Relaxed surfaces of WAs2 (C2/m)

Miller indices refer to the conventional cell with roughly a = 9.1 Å, b = 3.3 Å, c = 7.7 Å, beta = 119.4°. A slab's termination, or an adsorbate's site, needn't be the most stable one. Unless it was free, the lattice is the bulk crystal's, which may come from another functional.

A (20-1) slab (8 As and 4 W atoms), relaxed in r2SCAN:
12
Lattice="3.3497 0 0 1.6748 6.7612 0 0 0 21.9512" pbc="T T F"
As 3.35 0.908 7.286
As 1.674 4.041 7.498
W 3.35 5.881 8.37
W 1.675 1.861 9.181
As 3.35 3.744 9.768
As 1.675 6.682 10.122
As 1.675 1.595 11.829
As 3.349 4.533 12.183
W 1.675 6.417 12.77
W 3.35 2.396 13.582
As 1.675 4.237 14.454
As 1.675 0.608 14.665

A (20-1) slab with H added as an adsorbate (16 As, 1 H and 8 W atoms), relaxed in r2SCAN with the first 12 atoms held:
25
Lattice="6.6994 0 0 1.6748 6.7612 0 0 0 21.9512" pbc="T T F"
As 3.35 0.908 6.036
As 6.7 0.908 6.036
As 1.674 4.041 6.248
As 5.024 4.041 6.248
W 3.35 5.881 7.12
W 6.699 5.881 7.12
W 1.675 1.861 7.931
W 5.024 1.861 7.931
As 3.35 3.744 8.518
As 6.7 3.744 8.518
As 1.675 6.682 8.872
As 5.024 6.682 8.872
As 1.669 1.592 10.602
As 5.03 1.591 10.604
As 6.688 4.536 10.951
As 3.353 4.551 10.954
W 1.664 6.432 11.479
W 5.036 6.445 11.509
W 6.704 2.398 12.384
W 3.34 2.458 12.41
As 1.625 4.287 13.219
As 5.081 4.279 13.217
As 1.655 0.582 13.423
As 5.039 0.62 13.432
H 3.344 2.478 14.124

A (20-1) slab with H added as an adsorbate (16 As, 1 H and 8 W atoms), relaxed in r2SCAN with the first 12 atoms held:
25
Lattice="6.6994 0 0 1.6748 6.7612 0 0 0 21.9512" pbc="T T F"
As 3.35 0.908 6.036
As 6.7 0.908 6.036
As 1.674 4.041 6.248
As 5.024 4.041 6.248
W 3.35 5.881 7.12
W 6.699 5.881 7.12
W 1.675 1.861 7.931
W 5.024 1.861 7.931
As 3.35 3.744 8.518
As 6.7 3.744 8.518
As 1.675 6.682 8.872
As 5.024 6.682 8.872
As 1.678 1.584 10.589
As 5.023 1.568 10.572
As 3.383 4.514 10.897
As 6.658 4.518 10.903
W 5.015 6.406 11.531
W 1.685 6.389 11.56
W 3.372 2.402 12.334
W 6.677 2.394 12.326
As 5.031 4.184 13.241
As 1.676 4.259 13.179
As 1.671 0.621 13.429
As 5.022 0.594 13.386
H 1.674 4.509 14.674

A (20-1) slab with OH added as an adsorbate (16 As, 1 H, 1 O and 8 W atoms), relaxed in r2SCAN with the first 12 atoms held:
26
Lattice="6.6994 0 0 1.6748 6.7612 0 0 0 21.9512" pbc="T T F"
As 3.35 0.908 6.036
As 6.7 0.908 6.036
As 1.674 4.041 6.248
As 5.024 4.041 6.248
W 3.35 5.881 7.12
W 6.699 5.881 7.12
W 1.675 1.861 7.931
W 5.024 1.861 7.931
As 3.35 3.744 8.518
As 6.7 3.744 8.518
As 1.675 6.682 8.872
As 5.024 6.682 8.872
As 1.672 1.595 10.619
As 5.028 1.591 10.618
As 6.679 4.528 10.94
As 3.359 4.498 10.964
W 1.673 6.403 11.449
W 5.027 6.467 11.506
W 6.704 2.388 12.396
W 3.345 2.437 12.551
As 1.603 4.324 13.208
As 5.091 4.338 13.219
As 1.576 0.473 13.403
As 5.127 0.505 13.402
O 3.346 2.357 14.525
H 3.363 3.164 15.05

A (20-1) slab with OH added as an adsorbate (16 As, 1 H, 1 O and 8 W atoms), relaxed in r2SCAN with the first 12 atoms held:
26
Lattice="6.6994 0 0 1.6748 6.7612 0 0 0 21.9512" pbc="T T F"
As 3.35 0.908 6.036
As 6.7 0.908 6.036
As 1.674 4.041 6.248
As 5.024 4.041 6.248
W 3.35 5.881 7.12
W 6.699 5.881 7.12
W 1.675 1.861 7.931
W 5.024 1.861 7.931
As 3.35 3.744 8.518
As 6.7 3.744 8.518
As 1.675 6.682 8.872
As 5.024 6.682 8.872
As 1.675 1.571 10.575
As 5.025 1.577 10.588
As 3.311 4.526 10.903
As 6.73 4.512 10.904
W 1.655 6.405 11.534
W 5.042 6.398 11.551
W 3.328 2.4 12.331
W 6.723 2.392 12.333
As 5.015 4.273 13.141
As 1.674 4.167 13.253
As 1.672 0.595 13.393
As 5.02 0.616 13.434
O 4.988 4.488 14.923
H 5.436 5.319 15.141
